Relaxed surfaces of Y5CaIr3Si4Ge2Ru (Cm)

Miller indices refer to the conventional cell with roughly a = 10.7 Å, b = 4.2 Å, c = 13.8 Å, beta = 90.1°. A slab's termination, or an adsorbate's site, needn't be the most stable one. Unless it was free, the lattice is the bulk crystal's, which may come from another functional.

A (100) slab (2 Ca, 4 Ge, 6 Ir, 2 Ru, 8 Si and 10 Y atoms), relaxed in r2SCAN with the first 16 atoms held:
32
Lattice="4.2035 0 0 0 13.8562 0 0 0 24.3236" pbc="T T F"
Ir 2.102 1.049 9.889
Ir 2.102 5.927 9.884
Ge 0 10.402 10.424
Ca 0 3.468 10.641
Si 0 0.523 10.869
Si 0 6.4 10.912
Y 2.102 8.517 11.331
Y 2.102 12.294 11.325
Y 2.102 1.559 12.992
Y 2.102 5.334 13.014
Si 0 7.467 13.354
Si 0 13.293 13.4
Y 0 10.365 13.703
Ge 0 3.451 13.904
Ir 2.102 7.995 14.405
Ru 2.102 12.766 14.39
Y 0 5.412 7.715
Y 0 1.514 7.766
Si 2.102 7.455 8.022
Si 2.102 13.221 8.117
Y 2.102 10.337 8.349
Ge 2.102 3.473 8.534
Ir 0 8 9.099
Ru 0 12.768 9.11
Ir 0 1.039 15.159
Ir 0 5.903 15.151
Ge 2.102 10.385 15.779
Ca 2.102 3.463 16.087
Si 2.102 0.554 16.169
Si 2.102 6.379 16.214
Y 0 8.418 16.628
Y 0 12.35 16.587

A (001) slab (1 Ca, 2 Ge, 3 Ir, 1 Ru, 4 Si and 5 Y atoms), relaxed in r2SCAN with the first 6 atoms held:
16
Lattice="4.2035 0 0 -2.1018 5.3424 0 0 0 27.2821" pbc="T T F"
Si 0 1.253 11.672
Ru 2.102 2.245 12.196
Y 0 4.523 12.678
Y 0 1.566 14.599
Ge 2.102 3.629 14.573
Y 0 4.542 16.454
Ca 2.102 3.855 7.487
Ge 0 1.776 7.792
Y 2.102 0.782 9.546
Ir 0 3.04 10.073
Si 2.102 4.037 10.534
Ir 2.102 2.23 16.938
Si 0 1.2 17.504
Si 2.102 4.15 18.798
Ir 0 3.137 18.867
Y 2.102 1.095 19.607
